Relaxed structures from a DFT study of the aqueous cleavage of the In-O bond of [In(OH)3-OSi(OH)3]⁻ (a cluster model of a silicate of In) by H3PO4; 3 further explicit waters

They can include metastable forms and fragments. Learned potentials proposed many of the starting structures.

The reactants' complex (15 H, 1 In, 14 O, 1 P and 1 Si atoms, charge -1, singlet), relaxed in B3LYP-D4 in a continuum of water:
32
pbc="F F F"
O 2.922 0.521 0.82
Si 1.607 1.315 0.254
O 1.642 2.762 1.055
O 1.809 1.555 -1.357
O 0.243 0.507 0.584
In -0.918 -0.843 -0.512
O -2.689 0.451 0.044
O 0.997 -2.018 -0.89
O -1.601 -2.459 0.591
O 2.187 -2.007 1.428
P 1.3 -2.148 2.662
O 0.561 -0.744 2.9
O 0.133 -3.187 2.349
O 1.968 -2.559 3.932
O -2.029 2.919 -0.65
O -1.249 -0.491 -2.523
O -0.491 2.02 -2.706
H 2.755 -0.428 1.066
H 1.011 3.44 0.771
H 1.012 1.787 -1.897
H -1.446 2.705 -1.422
H 1.488 -2.102 -0.009
H -2.44 -2.243 1.028
H -0.553 -2.89 1.645
H 0.384 -0.239 2.049
H -3.509 0.215 -0.42
H 0.838 -2.922 -1.205
H -0.523 2.381 -3.604
H -0.671 -1.063 -3.052
H -2.497 1.41 -0.194
H -0.805 1.064 -2.758
H -1.436 3.291 0.021

The products' complex (15 H, 1 In, 14 O, 1 P and 1 Si atoms, charge -1, singlet), relaxed in B3LYP-D4 in a continuum of water:
32
pbc="F F F"
O 3.092 2.946 -0.31
Si 1.738 2.062 -0.025
O 1.92 0.581 -0.708
O 0.436 2.822 -0.637
O 1.696 1.957 1.607
In -1.07 -1.759 -0.49
O -2.19 -3.461 -0.718
O 0.767 -3.167 -0.717
O -0.259 -1.413 1.51
O -2.648 -0.357 -0.171
P -2.777 1.113 -0.667
O -2.142 1.141 -2.154
O -1.908 2.03 0.211
O -4.208 1.551 -0.789
O 2.351 -1.6 0.819
O -0.108 -0.525 -1.89
O -0.766 1.036 2.322
H 3.453 2.944 -1.208
H 1.134 0.173 -1.205
H -0.481 2.52 -0.348
H 3.197 -1.658 1.287
H 1.515 -2.777 -0.199
H 0.73 -1.47 1.482
H -0.485 -0.502 1.871
H -1.31 0.583 -2.2
H -3.129 -3.221 -0.68
H 0.606 -4.045 -0.335
H -1.307 1.434 1.567
H 0.19 -1.033 -2.66
H 2.362 -0.76 0.292
H -1.244 1.212 3.146
H 0.846 1.641 2

An intermediate (15 H, 1 In, 14 O, 1 P and 1 Si atoms, charge -1, singlet), relaxed in B3LYP-D4 in a continuum of water:
32
pbc="F F F"
O 1.106 -0.734 -2.531
Si 1.815 0.291 -1.466
O 1.602 1.87 -1.893
O 3.419 -0.029 -1.713
O 1.387 0.038 0.069
In -0.497 -0.305 0.951
O 0.516 -1.018 2.835
O -2.432 -0.754 1.628
O -0.415 -2.428 0.049
O -2.978 0.403 -2.883
P -2.339 -0.354 -1.757
O -1.466 0.544 -0.825
O -3.512 -0.905 -0.79
O -1.481 -1.556 -2.186
O -0.57 2.983 -0.563
O -0.378 1.777 1.834
O 3.003 -0.919 1.937
H 0.16 -1.007 -2.409
H 0.872 2.361 -1.453
H 4.055 0.577 -1.307
H -1.087 3.756 -0.832
H -2.435 -1.565 2.158
H -0.811 -2.268 -0.865
H 0.502 -2.706 -0.106
H -1.098 2.174 -0.809
H 1.505 -1.056 2.666
H -3.205 -0.933 0.173
H -0.458 2.417 1.076
H 2.541 -0.507 1.153
H -1.114 1.979 2.435
H 3.546 -0.214 2.32
H 0.246 -1.912 3.102

An intermediate (15 H, 1 In, 14 O, 1 P and 1 Si atoms, charge -1, singlet), relaxed in B3LYP-D4 in a continuum of water:
32
pbc="F F F"
O 0.472 3.116 1.032
Si 1.702 2.238 0.451
O 3.023 2.925 1.134
O 1.805 2.219 -1.173
O 1.599 0.634 0.882
In 0.232 -0.98 -0.09
O 2.087 -2.256 -0.597
O -1.131 -2.444 -1.152
O 0.24 -2.052 1.703
O -1.401 0.308 0.351
P -2.213 1.353 -0.459
O -1.685 1.257 -1.984
O -1.927 2.755 0.061
O -3.686 0.986 -0.503
O 1.62 -0.432 3.257
O 0.617 0.026 -1.911
O -3.66 -1.626 -1.167
H -0.459 2.973 0.656
H 3.89 2.545 0.931
H 1.422 1.394 -1.603
H 1.048 0.012 3.901
H -1.142 -3.321 -0.735
H 1.04 -1.122 2.809
H -0.675 -2.185 1.992
H -0.787 0.809 -2.072
H 2.822 -1.738 -0.967
H -2.089 -2.131 -1.163
H -4.047 -1.704 -2.052
H 0.89 -0.565 -2.628
H 2.455 -2.714 0.178
H -3.728 -0.655 -0.935
H 1.667 0.372 1.856

An intermediate (15 H, 1 In, 14 O, 1 P and 1 Si atoms, charge -1, singlet), relaxed in B3LYP-D4 in a continuum of water:
32
pbc="F F F"
O -3.406 -0.553 -0.05
Si -2.538 0.816 0.208
O -2.191 1.608 -1.198
O -3.549 1.768 1.086
O -1.139 0.463 0.954
In 0.232 -0.945 0.012
O 1.669 -2.454 -0.866
O -1.369 -2.222 -0.412
O 0.811 -1.764 2.009
O 0.225 0.477 -1.813
P 1.572 1.145 -1.413
O 1.323 2.686 -1.072
O 2.629 1.097 -2.484
O 1.944 0.416 -0.088
O 0.086 2.849 1.263
O 3.155 -1.52 -2.854
O -0.769 -0.251 3.493
H -2.784 -1.313 -0.242
H -1.313 1.335 -1.565
H -3.311 2.701 1.192
H 2.215 -2.121 -1.644
H -1.236 -2.671 -1.26
H 1.753 -1.651 2.218
H 0.296 -1.274 2.719
H 0.855 2.815 -0.191
H -0.318 1.939 1.245
H 3.001 -0.537 -2.8
H 0.727 2.832 1.989
H -1.06 0.091 2.603
H 2.807 -1.785 -3.719
H 1.218 -3.257 -1.174
H -1.535 -0.722 3.854
